Relaxed crystal structures

YAl3N4 (Cm), relaxed in r2SCANh:
{"group": "Cm", "cell": {"a": 11.812, "b": 3.266, "c": 5.728, "beta": 118.38}, "sites": [["Y", "2a", 0, 0, 0], ["Al", "2a", 0.2355, 0, 0.8842], ["Al", "2a", 0.4975, 0, 0.4847], ["Al", "2a", 0.7504, 0, 0.4136], ["N", "2a", 0.0523, 0, 0.68], ["N", "2a", 0.3029, 0, 0.2886], ["N", "2a", 0.5726, 0, 0.2664], ["N", "2a", 0.7875, 0, 0.7835]]}

Ga2AlN3 (Imm2), relaxed in r2SCANh:
{"group": "Imm2", "cell": {"a": 3.144, "b": 9.43, "c": 4.441}, "sites": [["Ga", "4d", 0, 0.3341, 0], ["Al", "2a", 0, 0, 0.0009], ["N", "2b", 0, 0.5, 0.7379], ["N", "4d", 0, 0.1628, 0.7563]]}

Ga2AlN3 (Cmc21), relaxed in r2SCANh:
{"group": "Cmc2_1", "cell": {"a": 9.449, "b": 5.453, "c": 5.108}, "sites": [["Al", "4a", 0, 0.3352, 0], ["Ga", "8b", 0.1657, 0.8322, 0.0002], ["N", "4a", 0, 0.3415, 0.3701], ["N", "8b", 0.1627, 0.8295, 0.3821]]}

InAl2N3 (Cmc21), relaxed in r2SCANh:
{"group": "Cmc2_1", "cell": {"a": 9.737, "b": 5.599, "c": 5.185}, "sites": [["In", "4a", 0, 0.178, 0], ["Al", "8b", 0.1716, 0.3367, 0.4946], ["N", "4a", 0, 0.2009, 0.5802], ["N", "8b", 0.1848, 0.3512, 0.1298]]}

InAl2N3 (Cmc21), relaxed in r2SCANh:
{"group": "Cmc2_1", "cell": {"a": 3.223, "b": 17.128, "c": 5.14}, "sites": [["In", "4a", 0, 0.7843, 0], ["Al", "4a", 0, 0.1036, 0.004], ["Al", "4a", 0, 0.4505, 0.0034], ["N", "4a", 0, 0.791, 0.4156], ["N", "4a", 0, 0.0961, 0.3756], ["N", "4a", 0, 0.4452, 0.3778]]}
